Relaxed structures from a DFT study of an O vacancy near the interface of amorphous Al2O3 on amorphous InGaZn4O7

They can include metastable forms and reference structures, such as a clean host or a free molecule. Learned potentials proposed many of the starting structures, and made any amorphous part.

A periodic cell (Al104Ga22In22O309Zn88, charge +1, net moment 1 μB), relaxed in HSE06:
545
Lattice="11 11 0 -11 11 0 0 0 25.5228" pbc="T T T"
Zn 3.597 4.411 0.029
Al -7.369 12.349 0.038
Al 3.629 12.337 0.022
Zn 3.575 15.385 0.035
Zn 0.56 1.335 0.181
O -2.431 7.769 0.162
Zn 0.565 12.342 0.161
O 5.523 14.87 0.154
O -5.384 14.984 0.157
Al -0.304 4.584 0.325
Zn 2.244 6.958 0.335
Zn 5.072 8.619 0.345
Al -0.335 15.59 0.318
O -2.451 18.638 0.266
Zn -0.478 7.909 0.417
Zn -5.89 8.647 0.357
Zn 2.263 17.979 0.368
Zn -0.452 18.911 0.414
Ga -4.33 11.518 0.489
Ga 6.655 11.465 0.498
In -3.634 16.687 0.502
O -3.977 9.75 0.561
O 7.016 9.687 0.57
In -3.416 5.832 0.652
O 3.199 8.827 0.759
O -7.773 8.858 0.758
O 3.002 5.612 1.418
O 6.006 7.147 1.418
O -4.981 7.218 1.403
Zn -2.369 13.339 1.399
Zn 8.631 13.265 1.422
O 3.008 16.607 1.422
O 3.979 12.848 1.681
O -7.019 12.891 1.691
O -0.553 1.533 1.831
O -0.561 12.572 1.81
O -3.209 3.946 2.053
O -0.129 4.476 2.11
O 0.864 7.602 2.095
In 7.716 8.409 2.099
In -3.243 8.458 2.096
O 6.875 12.324 2.108
O -4.093 12.414 2.081
O -3.196 15.116 2.08
O -0.167 15.502 2.113
O 0.935 18.621 2.074
In 5.745 14.183 2.236
In -5.278 14.207 2.303
Zn -6.52 6.522 2.367
Zn 4.435 6.516 2.412
O -2.38 6.567 2.528
Zn 1.355 5.707 2.559
Zn -8.549 8.941 2.6
Zn 2.359 8.899 2.588
Zn 1.372 16.697 2.574
Zn -0.293 10.901 2.759
Zn 10.75 10.869 2.789
O -1.448 9.349 2.932
O -1.45 20.29 2.899
O -9.29 10.696 3.036
O 1.682 10.687 3.025
Ga 3.068 11.96 3.031
Zn 0.33 2.796 3.149
Ga -7.93 11.989 3.054
Zn 0.348 13.78 3.147
O 4.822 4.855 3.341
O 4.928 15.876 3.279
In -2.07 4.819 3.626
Zn -0.493 7.707 3.555
O -7.159 7.929 3.616
O 3.776 7.923 3.62
O 6.953 9.536 3.626
O -4.015 9.616 3.616
Zn -0.312 18.807 3.591
In -2 15.771 3.695
O 2.182 2.469 3.796
O -6.563 11.081 3.847
O 2.197 13.451 3.775
O 4.399 11.011 3.852
Zn -4.633 11.669 3.865
Zn 6.295 11.65 3.868
Zn -5.65 8.929 4.444
O 5.537 13.545 4.354
O -5.246 13.563 4.353
O 2.057 16.46 4.42
O 1.918 5.503 4.453
Zn 5.255 8.954 4.461
Ga -2.333 10.011 4.588
Ga 8.628 9.978 4.551
In 3.507 14.841 4.593
O -0.794 3.389 4.686
In 3.343 3.912 4.703
O -0.762 14.337 4.715
O -0.847 17.23 4.684
Zn -5.217 5.72 4.822
O 10.253 11.108 4.763
O -0.715 11.166 4.752
Zn -5.256 16.685 4.847
O 0.914 8.402 4.886
O 0.985 19.395 4.946
O -1.052 6.309 4.998
Zn 2.594 7.347 5.094
Zn 1.04 10.353 5.117
Zn 2.671 18.314 5.082
O -3.406 5.005 5.29
Zn -10.006 10.334 5.284
O 7.668 11.381 5.345
O -3.363 16.159 5.296
O -3.29 11.408 5.39
O -4.634 7.37 5.55
O 6.206 7.379 5.6
O -2.048 19.511 5.628
In 0.347 4.844 5.746
Zn -6.735 11.442 5.738
Zn 4.234 11.479 5.742
In 0.465 15.83 5.681
O -2.063 8.626 5.766
Ga -2.863 6.861 5.904
Zn -1.567 12.548 5.937
Zn 9.41 12.522 5.926
Ga -3.039 17.945 5.982
O -6.351 15.599 6.101
O 4.662 15.646 6.073
O -5.884 9.734 6.189
O 5.077 9.77 6.21
O -8.584 11.234 6.233
O 2.381 11.217 6.209
In -4.553 14.194 6.221
In 6.445 14.229 6.19
In -0.262 7.965 6.619
In -0.287 18.93 6.632
O 1.815 3.61 6.654
O 1.822 14.581 6.681
O 3.219 7.748 6.869
Zn -4.351 10.799 6.924
Zn 6.618 10.824 6.926
O 3.254 18.741 6.867
O -5.628 12.447 7.022
O 5.359 12.471 7.024
Zn 1.506 12.665 7.037
Zn 1.533 1.68 7.055
O 8.172 13.425 7.141
O -2.803 13.475 7.158
Zn -5.663 8.144 7.251
Zn 5.253 8.183 7.294
O 0.546 6.168 7.417
O 0.533 17.15 7.381
Zn -8.256 9.582 7.48
Zn 2.714 9.605 7.482
O 0.693 20.51 7.46
O -0.299 1.488 7.575
O 0.725 9.443 7.582
O -0.306 12.47 7.607
O -2.26 6.92 7.728
O -2.257 17.99 7.717
Zn 4.688 5.13 7.984
Zn 4.687 16.119 7.965
O 6.256 15.043 8.197
O -4.743 15.054 8.206
Zn 2.325 17.775 8.23
Zn 2.3 6.804 8.257
Zn -1.309 2.864 8.541
Ga 1.973 3.852 8.526
O -5.396 6.754 8.54
O -4.241 9.636 8.461
O 6.762 9.647 8.452
Ga 1.976 14.83 8.534
O 5.601 6.769 8.552
Zn -6.758 12.189 8.586
Zn 4.232 12.184 8.59
Zn -1.289 13.873 8.556
Zn 0.024 10.848 8.68
Zn 0.033 21.863 8.66
Zn -3.691 5.634 8.841
Zn -3.988 13.386 8.832
Zn 6.987 13.369 8.813
O -7.167 10.309 8.927
O 3.831 10.298 8.931
O -8.439 13.137 8.887
O 2.552 13.116 8.906
Zn -3.705 16.635 8.895
Zn -0.756 5.73 8.967
Zn -0.742 16.719 8.966
O 3.114 5.137 9.112
O 3.115 16.129 9.109
In -2.663 8.519 9.151
In 8.321 8.544 9.212
O -2.211 4.471 9.341
O 0.397 4.018 9.415
O 0.4 15.024 9.426
O -2.21 15.486 9.35
O -1.509 10.139 9.723
O 9.516 10.153 9.711
O 2.317 18.772 9.823
O 2.377 7.73 9.889
O -5.309 12.415 9.936
O 5.684 12.402 9.944
Zn -5.296 10.244 10.104
Zn 5.696 10.252 10.106
O -2.425 13.057 10.095
O 8.559 13.05 10.081
O -0.544 7.13 10.281
O -9.823 10.985 10.257
O 1.169 10.973 10.281
O -0.561 18.14 10.262
O -3.456 7.095 10.418
Zn -5.464 7.275 10.405
Zn 5.512 7.285 10.416
O -3.468 18.087 10.435
In -8.151 9.619 10.697
In 2.843 9.617 10.708
Ga -2.44 11.386 10.848
Ga 8.57 11.389 10.842
In -8.848 12.703 10.984
In 2.145 12.694 10.995
Ga -2.578 3.684 11.114
Ga 1.091 7.268 11.084
Ga -2.568 14.686 11.128
Ga 1.082 18.277 11.057
Zn 3.466 5.112 11.245
O -6.243 8.839 11.239
Zn 3.473 16.108 11.245
O 4.763 8.856 11.255
Zn 0.406 4.402 11.387
Zn -0.222 9.979 11.425
O -3.834 10.406 11.391
O 7.202 10.353 11.353
Ga -5.593 13.48 11.4
Ga 5.402 13.476 11.403
O -4.389 14.903 11.358
O 6.604 14.896 11.359
Zn 0.416 15.406 11.398
Zn -0.203 20.999 11.418
O -7.295 14.188 11.487
O 3.701 14.186 11.494
Zn -2.016 6.961 11.741
O -1.401 4.934 11.848
O -7.513 11.322 11.82
O 3.486 11.32 11.827
Zn -2.012 17.954 11.75
O -1.391 15.942 11.854
O -6.052 6.146 11.95
O 4.943 6.147 11.958
O 1.71 16.787 12.042
O 1.203 19.822 12.042
O 1.705 5.769 12.061
O 1.196 8.818 12.059
O 0.732 2.663 12.161
O -1.215 11.436 12.196
O 9.792 11.441 12.191
O 0.73 13.664 12.165
O -1.591 8.657 12.66
O -1.584 19.656 12.653
Zn -4.53 5.299 12.788
Zn -4.532 16.303 12.79
O -2.544 2.638 12.891
O -2.537 13.649 12.9
Zn -6.265 7.855 12.986
Zn 4.733 7.857 12.993
Zn -3.25 9.589 13.038
Zn 7.756 9.585 13.037
Ga -0.81 1.994 13.142
O -5.369 12.641 13.135
O 5.633 12.631 13.135
Ga -0.808 12.986 13.142
Al -6.878 11.537 13.421
Al 4.119 11.539 13.427
O -3.001 6.241 13.617
O -2.998 17.241 13.62
Zn 0.021 8.582 13.711
Zn 0.031 19.584 13.698
Zn -1.333 5.288 13.803
Zn -1.332 16.287 13.811
O 3.008 7.54 13.889
O 3.01 18.543 13.887
Al 2.01 6.075 14.041
Al 2.011 17.082 14.041
O -4.657 8.331 14.109
O 6.347 8.333 14.107
Ga -3.884 13.424 14.123
Ga 7.115 13.422 14.121
Zn -6.688 14.255 14.095
Zn 4.312 14.261 14.097
Zn 1.572 2.691 14.155
O 2.727 4.432 14.236
O 0.225 6.669 14.241
Zn 1.571 13.697 14.16
O 2.729 15.441 14.234
O 0.228 17.675 14.237
O -6.77 9.991 14.341
O 4.228 9.991 14.346
O -7.809 12.664 14.288
O 3.193 12.67 14.293
O -4.815 15.069 14.345
O 6.185 15.068 14.346
O 0.199 1.252 14.43
O -0.474 3.731 14.4
O 0.203 12.253 14.433
O -0.46 14.736 14.401
O -3.787 10.643 14.619
O 7.216 10.645 14.613
O 1.242 20.633 14.849
O 1.241 9.634 14.855
Al -3.434 7.317 14.979
Al -8.14 8.928 14.954
Al 2.856 8.926 14.955
Al -3.431 18.32 14.98
Al -5.208 9.765 15.259
Al 5.794 9.767 15.255
Al -10.632 11.005 15.568
Al 0.371 11.009 15.573
O -1.963 7.831 15.847
O -3.2 12.89 15.773
O 7.797 12.889 15.774
O -1.96 18.829 15.854
O 4.344 5.689 16.009
O 1.827 6.013 15.994
O -1.284 10.427 15.968
O 9.714 10.423 15.967
Al -2.873 11.183 15.99
Al 8.127 11.182 15.99
O 4.345 16.695 16.017
O 1.822 17.014 15.994
Al -0.244 3.773 16.116
Al 2.961 4.438 16.148
Al 0.191 6.709 16.065
Al -0.236 14.781 16.118
Al -5.108 15.777 16.062
Al 5.894 15.777 16.066
Al 0.189 17.715 16.061
O -4.186 6.374 16.236
O -6.41 14.244 16.168
O 4.591 14.25 16.171
Al 2.961 15.448 16.152
O -4.19 17.376 16.231
O 1.49 3.26 16.263
O 1.497 14.266 16.267
O -0.897 5.419 16.591
O -7.818 8.417 16.598
O 3.18 8.412 16.597
O -5.67 11.162 16.559
O 5.331 11.167 16.559
O -0.898 16.424 16.586
O -4.641 8.897 16.704
O 6.366 8.903 16.697
O -3.607 4.156 16.986
Al -1.271 8.966 16.97
O -3.607 15.158 16.98
Al -1.27 19.967 16.976
O 0.327 8.189 17.073
O -10.097 11.541 17.071
O 0.908 11.549 17.074
Al -6.161 12.78 17.116
Al 4.841 12.786 17.117
O 0.329 19.191 17.076
O -1.15 13.882 17.25
O -1.155 2.875 17.253
Al 3.499 6.497 17.395
Al 3.511 17.497 17.413
Al 1.615 2.002 17.532
Al -2.452 5.363 17.545
Al 1.62 13.009 17.538
Al -3.038 13.54 17.527
Al 7.96 13.535 17.53
Al -2.455 16.37 17.536
O -3.266 11.01 17.731
O 7.736 11.011 17.734
Al -4.579 7.455 17.797
Al 6.415 7.458 17.788
Al 1.917 8.651 17.835
Al 1.92 19.65 17.834
O 3.062 4.732 17.928
O -7.719 12.53 17.939
O 3.287 12.537 17.947
O 3.067 15.735 17.936
Al -4.92 10.24 17.975
Al 6.081 10.246 17.972
O -4.834 13.338 18.21
O 6.167 13.335 18.215
O -5.978 6.562 18.442
O 5.012 6.567 18.427
O -3.22 6.594 18.57
O 2.408 7.19 18.622
O -3.227 17.596 18.564
O 2.419 18.199 18.633
O -1.519 9.432 18.669
O -1.516 20.436 18.676
O -8.792 10.032 18.845
O 2.217 10.034 18.84
O 1.088 2.941 18.927
O 1.094 13.949 18.932
Al -0.807 3.07 19.107
O -1.831 4.573 19.102
O -5.009 8.82 19.082
O 5.984 8.823 19.07
O -2.209 12.9 19.088
O 8.786 12.897 19.096
Al -0.804 14.078 19.101
O -1.832 15.58 19.093
Al -2.061 11.139 19.233
Al 8.937 11.138 19.245
Al -7.678 11.335 19.244
Al 3.326 11.34 19.248
O -5.92 11.125 19.315
O 5.085 11.123 19.327
Al 2.496 4.183 19.471
Al 2.514 15.189 19.487
Al -5.271 14.103 19.716
Al 5.74 14.098 19.726
O -4.548 4.691 20.06
O 1.133 5.283 20.076
Al -5.805 5.933 20.082
Al 5.183 5.938 20.064
O 0.729 8.409 20.145
Al -0.997 8.505 20.06
O -7.072 14.11 20.086
O 3.945 14.11 20.107
O -4.559 15.696 20.055
O 1.145 16.294 20.08
Al -2.82 16.63 20.14
Al -0.996 19.516 20.074
Al -2.818 5.625 20.151
O 0.729 19.409 20.164
Al 2.02 6.953 20.326
O -0.32 11.249 20.26
O 10.673 11.243 20.274
Al 2.034 17.96 20.34
Al -9.818 10.143 20.425
Al 1.183 10.141 20.419
O -1.669 6.998 20.465
O -1.683 18.013 20.461
O 3.566 5.583 20.63
Al -5.951 8.642 20.571
Al 5.033 8.653 20.55
O -3.245 10.811 20.553
O 7.763 10.804 20.572
O 3.577 16.579 20.643
Al -4.9 11.343 20.839
O -8.553 11.421 20.79
O 2.449 11.42 20.789
Al 6.108 11.34 20.852
O -0.468 14.027 20.943
O -0.471 3.013 20.951
O -7.679 8.333 20.982
O 3.309 8.34 20.965
O -5.121 13.061 21.135
O 5.9 13.06 21.149
O -5.14 7.157 21.193
O 5.854 7.169 21.169
Al 0.569 4.345 21.424
Al 0.584 15.348 21.42
O -1.477 9.187 21.642
Al -0.25 1.414 21.68
O -5.698 9.992 21.655
O 5.309 9.98 21.659
Al -0.247 12.423 21.659
O -1.478 20.183 21.667
Al -6.781 13.617 21.818
Al 4.253 13.631 21.847
O 2.189 3.75 22.043
O -2.625 5.546 22.022
O 2.2 14.752 22.045
O -2.602 16.531 22.003
O 1.83 6.638 22.129
O 1.846 17.64 22.145
Al -1.971 7.294 22.186
Al -2.591 10.485 22.215
Al 8.403 10.476 22.248
Al -1.96 18.279 22.19
O -10.05 10.075 22.366
O 0.957 10.069 22.358
Al 3.276 5.339 22.488
O -1.755 12.123 22.513
Al 3.293 16.333 22.507
Al -8.648 11.313 22.581
Al 2.352 11.319 22.578
O 9.25 12.102 22.555
Al -8.01 8.062 22.75
Al 2.968 8.071 22.729
O -7.046 12.147 22.774
O 3.962 12.146 22.78
O -6.31 15.061 22.784
O 4.719 15.076 22.82
O 1.077 1.614 22.944
O 1.068 12.615 22.933
O -0.211 4.813 22.959
Al 5.96 7.229 23.034
O -3.361 7.932 23.008
O 7.648 7.888 23.035
O -4.153 11.321 22.996
O 6.845 11.314 23.007
O -0.195 15.801 22.96
O 4.203 6.832 23.138
Al -5.016 7.214 23.081
O -6.778 6.822 23.168
Al -2.04 4.585 23.337
O -0.564 7.492 23.268
Al -2.021 15.555 23.304
O -0.556 18.481 23.28
Al -0.383 9.307 23.36
Al -5.922 10.572 23.377
Al 5.074 10.563 23.378
O -3.441 14.363 23.352
O 7.568 14.371 23.403
Al -0.381 20.299 23.363
O -7.736 9.844 23.482
O 3.265 9.841 23.477
Al -3.086 12.649 23.533
Al 0.816 6.355 23.64
Al 7.905 12.652 23.556
Al 0.835 17.35 23.656
Al 1.67 3.264 23.774
Al 1.646 14.271 23.769
O 8.959 9.901 23.921
O -2.029 9.953 23.884
Al -4.964 15.182 23.906
Al 6.051 15.212 23.996
O 2.29 5.093 24.079
O 5.766 8.847 24.081
O -5.234 8.875 24.079
O 2.284 16.089 24.086
O -4.504 16.851 24.094
O -4.453 5.872 24.212
O 1.935 7.869 24.202
O 1.947 18.866 24.224
Al -3.293 8.898 24.542
Al 7.706 8.833 24.57
O 3.006 13.73 24.768
O -7.942 13.755 24.766
Al -8.868 9.575 24.994
Al 2.119 9.567 24.985
O 0.419 3.165 25.1
O -1.915 4.742 25.117
O 0.3 9.539 25.073
O -5.934 11.43 25.078
O 5.055 11.382 25.085
O 0.386 14.172 25.092
O -1.949 15.723 25.09
O 0.306 20.538 25.077
O 8.021 12.45 25.277
O -2.966 12.506 25.258
O 0.353 6.153 25.414
O 0.341 17.15 25.422
O -8.813 11.327 25.496
O 2.181 11.312 25.494
